Relaxed structures: amorphous SiO2/HfO2 with an oxide layer of 75% Sr and 25% Gd

Each slab has the added oxide between SiO2 below and HfO2 above. Learned potentials melted, quenched and relaxed it. DFT then relaxed only its middle, for up to 12 steps.

A slab (Gd2Hf24O105Si24Sr6), relaxed in r2SCAN:
161
Lattice="10.5 0 0 0 10.5 0 0 0 29" pbc="T T F"
O 0.8 4.905 5.138
O 2.121 7.28 5.122
O 3.674 9.359 5.427
O 4.831 1.484 5.532
O 0.813 2.128 5.484
O 10.127 7.461 5.493
O 3.021 3.514 5.599
Si 0.868 6.426 5.706
O 6.137 9.443 5.763
Si 1.425 3.586 5.886
O 0.05 10.174 5.896
Si 4.831 10.38 6.006
Si 3.241 7.932 6.094
Si 4.372 2.923 6.287
O 5.405 4.219 6.272
O 4.287 6.705 6.278
Si 9.913 8.779 6.447
O 6.742 6.724 6.515
Si 0.687 0.964 6.633
O 8.355 8.876 6.676
Si 6.857 8.357 6.758
Si 5.452 5.758 6.885
O 1.055 6.288 7.324
O 2.126 0.716 7.376
O 1.073 3.748 7.462
O 2.691 8.242 7.611
O 4.603 10.493 7.598
O 4.023 2.496 7.83
O 10.264 1.556 7.857
O 0.096 8.623 7.909
Si 3.498 0.993 8.228
Si 1.317 7.613 8.214
O 6.269 8.581 8.244
O 5.309 5.519 8.492
Si 0.381 2.865 8.616
O 9.71 3.516 9.486
O 1.669 2.76 9.582
O 7.259 4.033 9.617
Sr 2.904 4.971 9.651
O 1.494 7.15 9.716
O 3.338 0.847 9.802
Si 6.308 5.322 9.822
Si 6.348 8.306 9.869
O 7.008 6.774 10.013
O 8.233 1.4 10.17
Si 8.384 3.031 10.314
O 4.895 8.157 10.579
O 7.115 9.539 10.558
Si 2.479 1.902 10.735
O 5.15 4.923 10.878
Si 8.07 0.157 11.291
O 3.517 3.053 11.258
Si 1.523 7.149 11.414
O 2.06 5.698 11.729
O 9.357 9.799 11.733
O 1.506 1.278 11.755
O 2.553 8.356 11.782
O 8.388 3.339 11.891
Si 4.748 3.802 12.031
O 0.077 7.55 11.953
Si 4.184 8.477 12.04
O 5.893 2.765 12.343
O 7.577 0.923 12.633
O 4.349 9.931 12.624
Si 9.928 8.757 12.889
Si 7.401 2.524 12.969
O 4.512 7.327 13.155
O 4.252 4.663 13.28
O 6.642 5.688 13.338
Gd 2.394 0.154 13.404
Si 5.175 5.976 13.843
O 0.529 9.509 13.8
O 8.902 8.03 13.887
O 10.302 4.476 14.323
Gd 8.65 5.767 14.319
O 7.614 3.043 14.437
O 2.763 2.187 14.488
Sr 2.036 4.757 14.502
O 4.799 5.967 15.398
O 2.94 10.336 15.527
Si 2.948 1.423 15.924
Sr 3.473 8.027 15.858
Sr 9.761 2.884 16.031
Sr 9.657 9.196 16.06
Sr 6.018 3.736 16.21
O 1.584 6.582 16.273
O 8.148 5.569 16.399
O 8.599 0.787 16.548
O 4.305 1.846 16.732
O 1.606 1.757 16.797
O 9.906 7.455 18.018
O 6.641 2.229 18.175
O 10.22 4.88 18.193
Hf 1.26 6.295 18.175
O 6.543 7.414 18.232
O 3.425 7.7 18.155
O 6.372 4.903 18.32
O 3.129 5.083 18.273
Hf 8.276 6.179 18.331
O 10.186 10.091 18.312
O 6.529 10.172 18.303
O 3.08 0.014 18.412
O 10.014 2.161 18.395
Hf 4.963 0.963 18.514
Hf 8.289 0.963 18.478
Hf 1.188 0.943 18.631
Hf 4.859 6.356 18.758
O 4.64 2.561 19.69
O 1.373 7.757 19.667
O 1.539 2.527 19.786
Hf 6.591 3.568 19.802
Hf 10.071 3.648 19.791
Hf 10.057 8.736 19.797
Hf 6.641 8.818 19.82
Hf 3.117 8.954 19.791
Hf 3.034 3.867 19.869
O 8.286 2.497 20.049
O 8.336 7.667 19.969
O 8.338 4.987 20.097
O 4.863 7.749 20.195
O 8.35 10.197 20.215
O 1.313 5.029 20.265
O 4.805 5.04 20.328
O 1.34 10.215 20.311
O 4.855 10.285 20.259
O 3.088 3.859 21.907
O 6.585 3.861 21.909
O 10.087 3.856 21.911
O 3.087 9.107 21.922
O 6.585 9.109 21.923
O 10.086 9.105 21.921
O 3.087 1.134 22.11
O 6.59 1.134 22.112
O 10.088 1.128 22.115
O 3.087 6.386 22.107
O 6.592 6.386 22.112
O 10.089 6.384 22.108
Hf 1.339 0.019 22.406
Hf 4.838 0.021 22.406
Hf 8.336 0.019 22.408
Hf 1.338 5.271 22.392
Hf 4.838 5.274 22.392
Hf 8.34 5.271 22.396
Hf 3.089 2.61 23.492
Hf 6.588 2.609 23.493
Hf 10.089 2.605 23.494
Hf 3.088 7.852 23.502
Hf 6.59 7.854 23.503
Hf 10.089 7.852 23.502
O 1.338 1.461 23.924
O 4.838 1.462 23.923
O 8.338 1.46 23.928
O 1.341 3.9 23.863
O 4.834 3.902 23.863
O 8.334 3.898 23.865
O 1.337 6.705 23.923
O 4.838 6.707 23.922
O 8.343 6.705 23.926
O 1.338 9.147 23.878
O 4.837 9.147 23.878
O 8.333 9.146 23.879

A slab (Gd2Hf24O105Si24Sr6), relaxed in r2SCAN:
161
Lattice="10.5 0 0 0 10.5 0 0 0 29" pbc="T T F"
O 8.537 1.519 5.242
O 7.318 6.586 5.344
O 7.627 9.33 5.279
O 8.149 4.062 5.517
O 9.685 7.836 5.474
O 0.241 3.421 5.585
O 1.026 5.926 5.748
Si 9.214 2.897 5.901
O 5.529 4.662 5.889
Si 8.112 7.9 5.909
Si 7.677 0.293 5.973
O 2.837 4.144 6.136
Si 7.079 5.138 6.079
Si 0.442 7.311 6.327
O 6.146 0.677 6.407
Si 1.261 4.443 6.386
O 1.574 8.473 6.593
Si 4.309 4.074 6.815
O 4.557 2.524 7.127
O 8.451 0.153 7.391
O 9.367 2.627 7.499
O 7.882 7.853 7.53
Si 5.653 1.527 7.726
O 7.405 5.312 7.67
O 10.353 6.924 7.778
O 3.285 7.091 7.891
O 0.984 4.418 8.006
Si 2.449 8.462 7.976
O 4.376 4.827 8.249
Si 8.473 1.536 8.259
O 7.002 2.208 8.329
O 3.362 9.729 8.324
Si 7.291 6.694 8.519
O 5.745 7.101 8.667
Si 4.351 6.326 8.825
O 5.241 0.657 9.012
O 1.4 8.48 9.215
Si 0.417 7.222 9.313
Si 3.856 0.086 9.574
Si 1.212 4.42 9.581
O 8.94 1.207 9.774
O 2.844 1.277 9.873
O 1.236 5.985 9.931
O 7.73 6.545 10.024
O 2.488 3.734 10.248
O 10.377 3.799 10.248
O 3.872 6.397 10.362
O 9.92 7.559 10.537
O 4.032 9.702 10.914
Si 2.851 2.381 11.078
Si 8.73 6.748 11.251
Si 8.69 1.101 11.381
Si 9.83 3.912 11.743
O 8.802 5.192 11.823
O 7.258 0.592 11.859
O 9.921 0.186 11.996
O 1.533 1.934 11.955
O 4.162 2.423 11.968
Si 3.896 6.361 11.987
O 8.979 2.59 12.064
O 5.389 5.97 12.408
Si 3.353 9.466 12.4
O 1.759 9.811 12.518
O 2.765 5.4 12.63
O 8.263 7.499 12.562
O 3.611 7.873 12.595
Si 0.828 0.681 12.689
O 0.372 4.239 12.924
Sr 6.327 8.933 12.893
Gd 5.75 1.633 13.342
O 4.221 10.303 13.454
Gd 7.048 5.465 13.587
Si 1.532 5.222 13.699
Sr 10.096 8.557 14.018
O 0.836 6.6 14.077
O 0.584 0.992 14.234
O 7.138 3.31 14.191
O 6.942 0.027 14.731
O 6.606 7.435 14.67
O 1.91 4.271 14.955
Sr 9.819 3.351 15.155
O 4.93 2.152 15.35
Sr 2.534 1.877 15.383
O 5.6 5.015 15.612
Si 7.913 0.061 16.005
O 8.264 5.344 16.04
O 8.967 9.299 16.027
Hf 6.36 3.242 16.098
O 8.436 1.643 16.181
Hf 6.617 6.585 16.341
Sr 3.391 5.129 16.999
O 5.123 6.996 17.634
Sr 3.722 8.979 17.587
O 7.476 10.389 17.622
O 2.303 0.45 17.677
O 2.282 3.166 17.667
O 5.014 3.383 17.81
O 7.563 3.551 17.828
O 10.102 3.624 17.811
O 10.19 7.095 17.935
O 7.707 7.196 17.901
O 4.964 0.381 17.958
O 10.039 0.163 18.114
Hf 8.935 5.368 18.162
Hf 8.965 8.857 18.24
Hf 8.897 1.895 18.301
Hf 3.643 1.848 18.435
O 2.056 5.48 19.033
O 2.045 8.73 19.187
Hf 1.103 3.616 19.33
Hf 6.256 0.045 19.433
Hf 1.117 0.092 19.372
Hf 6.213 3.687 19.466
O 7.475 5.376 19.525
Hf 0.984 7.077 19.507
Hf 6.179 7.122 19.471
O 7.433 1.761 19.598
O 7.487 8.896 19.636
O 4.973 8.82 19.849
O 2.218 1.847 19.86
O 10.209 1.996 19.856
O 10.158 5.293 19.881
O 5.023 5.362 19.914
O 10.159 8.849 19.923
O 4.953 1.944 19.982
O 6.104 0.123 21.535
O 6.106 3.612 21.537
O 6.104 7.117 21.539
O 0.858 0.114 21.559
O 0.859 3.607 21.558
O 0.857 7.112 21.56
O 3.575 0.116 21.739
O 8.831 0.112 21.743
O 3.577 3.615 21.741
O 8.831 3.609 21.745
O 3.575 7.116 21.737
O 8.832 7.113 21.748
Hf 4.694 1.866 22.02
Hf 9.949 1.861 22.04
Hf 4.693 5.366 22.02
Hf 9.946 5.361 22.042
Hf 4.692 8.867 22.018
Hf 9.947 8.864 22.042
Hf 2.113 0.113 23.14
Hf 7.355 0.114 23.124
Hf 2.113 3.612 23.14
Hf 7.354 3.61 23.126
Hf 2.114 7.113 23.14
Hf 7.354 7.114 23.127
O 0.818 1.865 23.517
O 6.062 1.87 23.496
O 0.816 5.363 23.517
O 6.061 5.367 23.494
O 0.818 8.865 23.517
O 6.062 8.873 23.489
O 3.262 1.862 23.557
O 8.504 1.86 23.558
O 3.261 5.365 23.555
O 8.5 5.36 23.558
O 3.262 8.863 23.556
O 8.502 8.864 23.56

A slab (Gd2Hf24O105Si24Sr6), relaxed in r2SCAN:
161
Lattice="10.5 0 0 0 10.5 0 0 0 29" pbc="T T F"
O 0.289 7.352 5.233
O 8.168 8.371 5.232
O 7.539 0.433 5.391
O 8.546 5.795 5.441
O 2.95 8.216 5.438
O 5.524 9.154 5.363
O 7.878 3.098 5.767
Si 9.219 7.242 5.766
Si 7.068 9.426 5.833
O 3.415 0.221 6.093
O 10.325 4.081 6.138
Si 4.06 9.236 6.092
O 9.895 1.526 6.16
Si 1.636 7.568 6.159
Si 8.265 1.59 6.268
O 1.94 2.366 6.287
Si 8.732 4.411 6.26
Si 0.412 2.685 6.703
O 2.099 6.208 6.932
Si 2.875 1.327 7.137
O 1.203 8.597 7.349
O 9.375 7.399 7.383
O 7.112 9.356 7.465
O 4.313 8.902 7.644
O 7.849 1.303 7.847
O 4.19 2.051 7.783
O 8.316 4.594 7.803
Si 10.303 8.498 8.147
O 9.588 9.929 8.097
O 1.874 0.763 8.327
O 0.317 2.795 8.332
O 5.764 4.244 8.332
O 3.12 4.274 8.357
Si 2.657 5.803 8.407
Si 8.041 10.284 8.433
Si 4.426 3.384 8.686
Si 7.202 4.895 8.901
O 3.954 6.67 8.863
Si 4.31 8.243 9.091
O 7.382 6.474 9.245
Si 0.905 1.619 9.344
O 1.458 5.896 9.481
O 10.479 8.051 9.67
O 5.752 8.267 9.707
O 7.929 9.373 9.812
O 7.784 3.992 10.142
Si 7.23 7.88 10.107
O 10.15 1.158 10.291
O 4.294 3.111 10.278
O 3.606 9.117 10.283
O 1.813 2.417 10.423
Si 0.737 6.918 10.561
Gd 10.152 3.871 11.146
Si 3.05 2.989 11.329
O 10.146 6.022 11.343
O 5.765 10.416 11.347
O 1.716 7.568 11.609
Si 4.572 9.29 11.622
Si 7.128 4.015 11.675
O 6.187 5.317 11.692
O 7.374 7.566 11.679
O 6.345 2.602 11.795
Si 9.873 0.888 12.023
O 2.424 4.306 12.011
O 8.181 0.821 12.173
Si 6.593 1.053 12.204
O 4.971 7.808 12.232
O 3.502 2.018 12.535
O 10.453 10.045 12.539
O 10.44 2.292 12.612
O 8.432 4.082 12.587
Gd 3.053 6.328 12.785
Si 6.205 6.65 12.755
O 3.708 9.931 12.851
Sr 9.46 7.979 12.988
Si 4.056 0.852 13.546
O 5.75 0.968 13.636
O 4.975 5.867 13.707
O 7.194 6.686 14.061
O 2.317 6.167 14.713
Sr 2.146 3.305 14.876
Sr 8.862 4.857 14.925
O 10.058 6.929 14.935
O 3.535 1.16 15.006
Hf 5.564 5.909 15.665
Sr 5.606 2.234 15.92
O 4.085 4.389 15.985
O 6.891 4.362 16.095
O 0.462 4.465 16.106
Hf 1.02 6.505 16.091
O 5.402 7.748 16.235
Sr 7.371 9.152 17.116
Sr 3.723 9.449 17.088
O 1.639 8.045 17.285
O 5.715 0.415 17.457
O 9.404 7.941 17.584
O 1.725 0.214 17.683
O 9.223 0.17 17.683
O 8.97 2.953 17.697
O 1.978 5.569 17.82
O 5.525 5.601 17.832
O 8.981 5.387 17.88
Hf 3.743 4.362 17.992
O 2.272 2.99 18.056
Hf 0.223 9.391 18.127
O 5.196 3.001 18.235
Hf 0.186 4.088 18.163
Hf 7.304 4.168 18.194
O 7.185 7.849 19.124
O 3.818 7.922 19.125
Hf 8.979 1.443 19.218
Hf 5.697 1.26 19.271
Hf 1.906 1.368 19.259
Hf 2.053 6.92 19.334
Hf 9.027 6.87 19.256
Hf 5.517 6.87 19.393
O 0.216 2.586 19.479
O 7.29 2.619 19.47
O 0.355 7.985 19.64
O 3.777 0.563 19.684
O 0.273 5.417 19.739
O 0.262 0.12 19.806
O 7.317 0.143 19.786
O 3.745 5.389 19.781
O 7.245 5.407 19.804
O 2.027 1.343 21.42
O 5.524 1.34 21.418
O 9.027 1.338 21.418
O 2.02 6.591 21.414
O 5.526 6.589 21.416
O 9.029 6.588 21.416
O 2.025 4.065 21.609
O 5.527 4.063 21.61
O 9.026 4.06 21.605
O 2.027 9.317 21.611
O 5.526 9.313 21.608
O 9.026 9.312 21.607
Hf 0.275 5.182 21.898
Hf 3.776 5.18 21.898
Hf 7.278 5.18 21.898
Hf 0.277 10.433 21.901
Hf 3.777 10.434 21.902
Hf 7.277 10.431 21.901
Hf 2.026 2.597 23.003
Hf 5.526 2.595 23.001
Hf 9.026 2.596 23
Hf 2.025 7.845 22.998
Hf 5.525 7.846 22.998
Hf 9.026 7.845 22.999
O 0.276 1.305 23.374
O 3.777 1.306 23.375
O 7.276 1.304 23.37
O 0.274 3.747 23.427
O 3.775 3.747 23.427
O 7.277 3.746 23.428
O 0.275 6.554 23.372
O 3.772 6.555 23.365
O 7.278 6.554 23.368
O 0.275 8.996 23.428
O 3.776 8.995 23.428
O 7.275 8.995 23.427

A slab (Gd2Hf24O105Si24Sr6), relaxed in r2SCAN:
161
Lattice="10.5 0 0 0 10.5 0 0 0 29" pbc="T T F"
O 8.62 4.161 5.194
O 5.714 4.137 5.386
O 0.747 5.16 5.352
O 2.702 7.331 5.479
O 5.277 7.773 5.666
O 3.892 2.138 5.814
O 7.341 6.293 5.803
Si 7.195 4.681 5.864
Si 10.064 4.243 6.013
O 3.81 9.864 5.991
O 3.202 4.806 6.102
Si 2.022 5.938 6.069
Si 4.367 3.67 6.237
Si 3.845 8.242 6.234
O 0.061 2.708 6.363
Si 6.628 7.547 6.52
O 7.486 8.92 6.452
O 9.301 0.423 6.632
Si 3.911 0.792 6.772
Si 8.727 9.537 7.283
O 7.202 4.192 7.402
O 9.757 8.275 7.365
Si 9.943 1.676 7.487
O 9.688 4.899 7.465
O 1.394 6.51 7.451
O 2.667 0.768 7.782
O 5.21 1.019 7.768
O 4.679 3.568 7.826
O 3.847 7.892 7.838
O 6.277 7.185 8.086
Si 0.535 7.675 8.172
Si 8.517 4.153 8.322
O 8.979 2.593 8.438
O 1.433 8.998 8.416
O 0.371 0.977 8.618
O 8.257 10.079 8.734
Si 1.675 0.043 8.819
Si 5.148 2.332 8.755
Si 4.896 7.31 8.944
O 10.47 6.861 9.496
O 6.528 2.577 9.582
O 8.387 5.068 9.645
O 3.949 2.276 9.825
O 4.694 6.029 9.88
O 4.794 8.626 9.953
Si 8.362 9.918 10.315
O 2.02 0.072 10.435
Si 9.545 5.904 10.441
O 2.082 3.862 10.764
O 9.735 9.237 10.787
O 5.704 0.574 10.895
O 8.269 0.901 10.934
O 7.168 8.975 10.877
Si 6.855 1.741 10.965
Si 3.448 3.066 11.119
Si 5.631 9.456 11.101
O 10.247 4.716 11.288
O 0.381 2.031 11.461
Si 4.483 5.792 11.527
O 8.858 6.832 11.587
O 4.494 4.133 11.728
Si 1.626 1.01 11.776
Si 0.817 3.616 11.769
O 3.061 6.435 11.899
Gd 2.684 8.592 12.03
O 2.983 1.864 12.138
Si 9.635 8.21 12.076
O 7.043 2.613 12.269
O 0.616 7.824 12.445
O 4.859 9.163 12.449
O 5.636 6.336 12.492
O 1.288 0.037 12.986
O 8.735 9.025 13.159
O 1.059 3.658 13.335
Sr 7.313 4.706 13.353
Sr 8.969 1.354 13.595
Sr 1.424 6.04 13.96
O 2.857 8.377 14.166
Sr 5.144 7.811 14.42
Si 8.153 8.952 14.724
O 6.724 9.684 14.881
O 7.989 3.005 15.009
O 8.013 7.375 15.113
Gd 1.332 9.56 15.072
O 0.377 7.701 15.326
O 9.981 5.018 15.393
O 9.253 9.951 15.424
Sr 1.996 2.819 15.555
O 2.631 5.239 15.778
O 10.118 1.674 16.239
O 2.781 0.488 16.279
Hf 9.588 6.75 16.384
Hf 9.133 3.557 16.466
Sr 5.611 0.515 16.643
O 8.284 5.382 17.255
Hf 9.528 0.089 17.402
O 3.69 3.542 17.466
O 0.71 3.756 17.549
Hf 2.327 5.215 17.644
O 9.061 8.411 17.6
O 0.823 9.622 17.682
O 4.264 9.274 17.793
O 0.719 6.594 17.89
O 7.719 3.109 17.983
O 7.635 0.118 18.108
Hf 2.614 10.379 18.166
O 3.595 6.425 18.514
O 5.542 1.572 18.948
O 6.404 6.906 18.923
O 9.686 1.482 18.965
O 2.388 1.599 19.11
Hf 7.735 5.214 19.106
Hf 4.21 3.037 19.23
Hf 0.304 8.004 19.219
Hf 7.724 8.431 19.22
Hf 7.507 1.807 19.334
Hf 0.628 2.859 19.302
Hf 4.481 7.939 19.266
O 9.042 6.815 19.56
O 2.353 4.124 19.735
O 2.389 8.947 19.684
O 9.415 4.086 19.79
O 5.949 4.162 19.754
O 5.986 9.295 19.843
O 9.463 9.425 19.829
O 0.651 2.841 21.37
O 4.15 2.847 21.367
O 7.658 2.841 21.369
O 0.654 8.091 21.378
O 4.153 8.095 21.375
O 7.662 8.09 21.378
O 0.65 0.119 21.573
O 4.152 0.121 21.567
O 7.654 0.117 21.572
O 0.653 5.369 21.57
O 4.154 5.373 21.563
O 7.655 5.37 21.567
Hf 2.404 4.259 21.851
Hf 5.903 4.26 21.85
Hf 9.404 4.256 21.855
Hf 2.4 9.507 21.86
Hf 5.902 9.508 21.859
Hf 9.404 9.505 21.864
Hf 0.651 1.596 22.958
Hf 4.151 1.597 22.952
Hf 7.652 1.594 22.956
Hf 0.654 6.842 22.962
Hf 4.155 6.843 22.957
Hf 7.657 6.841 22.961
O 2.401 2.891 23.326
O 5.9 2.89 23.322
O 9.401 2.89 23.331
O 2.402 8.139 23.334
O 5.905 8.139 23.331
O 9.407 8.137 23.34
O 9.4 0.448 23.386
O 2.402 0.451 23.382
O 5.9 0.45 23.38
O 2.407 5.696 23.379
O 5.904 5.697 23.378
O 9.403 5.695 23.383

A slab (Gd2Hf24O105Si24Sr6), relaxed in r2SCAN:
161
Lattice="10.5 0 0 0 10.5 0 0 0 29" pbc="T T F"
O 6.755 5.609 5.243
O 3.919 6.022 5.233
O 10.026 8.776 5.249
O 9.316 6.219 5.25
O 8.464 3.611 5.417
O 1.366 6.71 5.415
O 8.96 0.891 5.632
Si 8.218 5.173 5.816
Si 10.4 7.28 5.817
O 2.693 2.35 5.93
Si 5.292 5.45 5.916
O 5.055 3.831 5.984
O 0.951 0.298 6.097
Si 9.948 10.167 6.099
Si 8.991 2.382 6.336
Si 2.692 6.386 6.267
O 4.995 1.237 6.624
Si 4.161 2.634 6.601
O 0.071 2.704 6.608
Si 1.38 1.749 6.695
O 3.12 7.67 7.161
O 5.299 9.043 7.235
O 5.401 6.365 7.283
O 2.547 5.173 7.36
O 8.339 5.241 7.435
O 10.437 7.407 7.448
O 9.418 9.768 7.598
O 8.08 2.36 7.69
Si 5.199 0.071 7.75
Si 4.609 7.704 7.818
O 3.86 3.095 8.123
O 1.715 1.569 8.258
Si 9.597 8.398 8.447
O 6.625 0.3 8.458
O 3.906 0.121 8.728
Si 3.162 4.442 8.688
O 8.208 7.57 8.717
Si 8.342 5.941 8.876
Si 7.351 1.687 9.008
Si 2.741 1.018 9.445
O 6.89 5.511 9.422
O 4.981 7.625 9.392
O 4.298 5.192 9.575
O 6.141 2.511 9.73
O 1.951 4.386 9.791
O 9.526 5.507 9.844
O 10.437 8.569 9.8
Si 5.524 6.142 9.98
O 8.433 1.258 10.112
O 3.528 2.109 10.344
O 1.992 0.088 10.516
Si 5.061 2.076 10.946
O 1.662 6.777 10.943
Sr 6.562 9.094 10.997
Si 1.762 5.14 11.23
Si 0.536 7.926 11.168
O 5.913 6.636 11.441
O 5.464 0.644 11.522
Si 9.454 5.566 11.479
O 10.444 1.031 11.731
Si 8.836 1.138 11.721
O 0.295 4.75 11.915
O 9.769 7.14 11.899
Si 1.319 0.229 12.021
O 7.991 5.238 12.01
O 4.986 3.252 12.055
O 0.883 9.091 12.22
O 2.898 4.836 12.31
O 8.222 10.25 12.287
O 8.366 2.419 12.562
Si 6.747 6.123 12.905
Si 4.223 4.241 13.098
O 2.056 0.749 13.295
O 7.037 7.701 13.332
O 5.312 5.404 13.393
Sr 9.304 8.817 13.888
Sr 5.956 0.349 13.995
Hf 7.99 3.525 14.211
O 7.54 5.483 14.312
O 6.3 2.629 14.498
O 3.773 3.698 14.557
O 9.65 3.26 15.221
O 7.794 9.673 15.434
O 4.304 0.733 15.611
Sr 2.225 1.827 15.551
Sr 0.239 5.527 15.661
Gd 6.776 7.365 15.678
O 4.662 8.449 15.764
Hf 5.41 3.801 15.994
O 1.846 7.162 16.129
O 5.204 5.779 16.299
O 7.413 3.751 16.421
O 8.811 6.949 16.415
Hf 3.631 6.988 16.774
Hf 4.661 10.074 17.096
Hf 9.131 3.182 17.247
O 0.957 3.524 17.232
O 9.54 1.116 17.426
Hf 8.21 9.958 17.356
O 6.327 0.802 17.514
O 6.544 8.731 17.62
O 4.564 3.441 17.652
O 3.001 0.249 18.006
O 9.658 4.967 17.991
O 9.716 8.825 18.023
O 2.823 5.679 18.345
O 4.072 8.234 18.294
Hf 9.19 6.928 18.45
Hf 1.087 4.56 18.942
O 8.127 2.572 19.013
Sr 1.7 8.428 19.09
Hf 6.525 1.392 19.37
Hf 4.284 4.571 19.359
O 7.568 7.108 19.39
Hf 5.876 8.143 19.439
O 8.024 10.478 19.446
Hf 9.642 1.143 19.518
O 2.659 3.516 19.727
O 0.342 6.449 19.703
Gd 2.562 1.374 19.791
O 0.262 2.828 19.887
O 5.15 6.345 19.948
O 5.388 2.935 20.028
O 5.441 10.126 19.952
O 0.644 10.399 19.96
O 4.028 1.276 21.605
O 9.278 1.282 21.602
O 4.031 4.777 21.605
O 9.281 4.783 21.604
O 4.033 8.282 21.608
O 9.285 8.275 21.606
O 1.303 1.276 21.798
O 6.552 1.278 21.802
O 1.306 4.777 21.8
O 6.556 4.778 21.799
O 1.311 8.276 21.799
O 6.559 8.275 21.801
Hf 0.189 3.027 22.086
Hf 5.438 3.028 22.089
Hf 0.191 6.528 22.089
Hf 5.442 6.527 22.09
Hf 0.191 10.025 22.085
Hf 5.439 10.026 22.09
Hf 2.774 1.275 23.188
Hf 8.023 1.277 23.187
Hf 2.774 4.774 23.189
Hf 8.026 4.777 23.188
Hf 2.777 8.276 23.19
Hf 8.028 8.276 23.189
O 1.625 3.025 23.615
O 4.065 3.026 23.557
O 6.875 3.029 23.616
O 9.316 3.03 23.555
O 1.627 6.527 23.619
O 4.069 6.524 23.558
O 6.878 6.526 23.618
O 9.319 6.527 23.561
O 1.626 10.025 23.614
O 4.069 10.028 23.563
O 6.877 10.025 23.616
O 9.318 10.029 23.553

A slab (Gd2Hf24O105Si24Sr6), relaxed in r2SCAN:
161
Lattice="10.5 0 0 0 10.5 0 0 0 29" pbc="T T F"
O 9.346 1.275 5.25
O 10.116 6.56 5.235
O 10.09 9.16 5.166
O 9.196 4.045 5.381
O 2.081 8.043 5.475
Si 0.441 7.893 5.747
O 7.469 5.895 5.916
Si 9.2 10.285 5.942
Si 9.087 5.543 6.027
O 7.614 9.796 6.038
O 4.703 9.292 6.066
O 5.853 1.203 6.232
Si 9.341 2.633 6.171
O 4.55 5.86 6.222
Si 3.198 8.731 6.547
Si 6.062 10.117 6.577
O 5.995 3.833 6.693
Si 6.083 5.442 6.689
O 0.166 2.857 7.073
O 2.293 9.936 7.142
Si 6.465 2.39 7.175
O 8.076 2.392 7.15
O 10.027 10.475 7.347
Si 3.392 6.002 7.424
O 0.282 7.858 7.389
O 1.754 5.787 7.49
O 9.614 5.577 7.603
O 3.493 7.612 7.7
Si 1.002 10.329 8.041
O 6.267 6.156 8.132
Si 0.398 6.431 8.199
O 6.15 9.936 8.194
O 3.85 4.76 8.393
O 1.461 1.271 8.623
Si 0.568 2.601 8.615
O 6.029 2.026 8.693
O 1.456 3.766 9.241
Si 6.134 0.564 9.394
O 0.881 9.405 9.402
O 9.708 2.303 9.464
Si 2.979 4.17 9.663
Si 6.782 6.381 9.688
O 0.477 6.549 9.739
O 7.598 0.576 10.075
O 8.383 6.137 10.083
O 3.871 2.949 10.153
O 4.891 0.51 10.447
O 6.256 7.801 10.364
Si 8.938 1.357 10.54
Si 9.783 6.581 10.829
O 2.641 5.23 10.864
O 6.02 5.536 10.93
Si 0.353 9.376 10.948
O 9.893 0.189 11.09
Si 4.082 1.747 11.223
O 9.684 8.146 11.218
O 2.528 1.279 11.585
O 8.567 2.373 11.747
Si 5.876 7.031 11.813
O 0.038 5.608 11.929
Si 1.609 5.077 12.121
O 1.335 9.203 12.159
O 4.368 7.255 12.412
O 4.888 2.233 12.507
O 1.629 3.539 12.616
Sr 6.695 3.897 12.746
Si 1.686 1.914 12.861
O 6.982 7.193 12.942
O 0.136 1.585 13.229
Si 9.117 2.213 13.335
O 2.249 5.893 13.371
Sr 3.278 9.525 13.507
Sr 8.902 8.985 13.646
Si 3.797 6.368 13.754
O 8.185 1.044 13.918
O 8.954 3.69 13.918
O 4.851 5.168 13.954
O 2.466 1.34 14.121
Sr 4.183 2.922 14.883
O 3.654 7.395 14.966
O 9.179 7.212 15.347
Sr 0.075 5.168 15.452
Sr 6.604 6.835 15.467
O 2.528 9.667 15.709
O 9.718 9.927 15.678
Gd 1.069 0.81 16.02
O 6.489 9.356 15.967
Gd 7.827 0.867 16.106
O 6.265 2.716 16.063
O 2.296 2.915 16.31
O 9.765 2.303 16.537
O 1.056 7.19 16.725
Hf 2.871 8.155 16.892
Hf 9.725 8.283 16.974
O 4.805 7.273 17.403
O 4.413 4.653 17.644
O 7.75 7.397 17.583
O 7.965 4.68 17.713
O 0.795 9.659 17.729
Hf 6.162 3.497 17.883
O 0.798 4.413 17.94
Hf 6.208 8.802 17.907
O 4.265 9.695 17.857
O 8.132 9.901 17.87
Hf 2.806 3.376 18.125
Hf 9.488 3.295 18.227
O 7.601 2.141 18.394
O 4.67 2.274 18.573
O 2.266 1.532 18.729
O 2.655 7.048 18.903
O 9.841 7.072 18.905
Hf 4.52 6.135 19.175
Hf 7.941 6.141 19.229
Hf 4.177 0.476 19.318
O 9.933 1.706 19.343
Hf 0.962 5.958 19.284
Hf 0.887 0.187 19.405
Hf 8.16 0.532 19.462
O 6.181 7.293 19.542
O 6.18 4.712 19.688
O 6.164 10.204 19.657
O 2.689 4.618 19.809
O 9.572 4.679 19.857
O 2.64 9.826 19.954
O 9.654 9.755 19.96
O 0.913 0.583 21.481
O 4.424 0.578 21.485
O 7.924 0.582 21.483
O 0.908 5.83 21.478
O 4.423 5.827 21.48
O 7.912 5.833 21.481
O 0.913 3.307 21.672
O 4.416 3.301 21.669
O 7.913 3.306 21.674
O 0.918 8.557 21.667
O 4.421 8.554 21.673
O 7.919 8.555 21.678
Hf 2.665 4.42 21.959
Hf 6.165 4.424 21.964
Hf 9.662 4.425 21.962
Hf 2.669 9.673 21.964
Hf 6.172 9.673 21.967
Hf 9.669 9.677 21.965
Hf 0.914 1.84 23.063
Hf 4.417 1.839 23.064
Hf 7.916 1.839 23.064
Hf 0.915 7.09 23.058
Hf 4.418 7.087 23.061
Hf 7.918 7.087 23.065
O 2.666 0.548 23.432
O 6.173 0.549 23.436
O 9.669 0.549 23.438
O 2.665 5.798 23.424
O 6.167 5.798 23.437
O 9.663 5.799 23.433
O 2.665 2.989 23.489
O 6.162 2.99 23.493
O 9.664 2.991 23.491
O 2.666 8.237 23.489
O 6.166 8.239 23.495
O 9.672 8.24 23.491
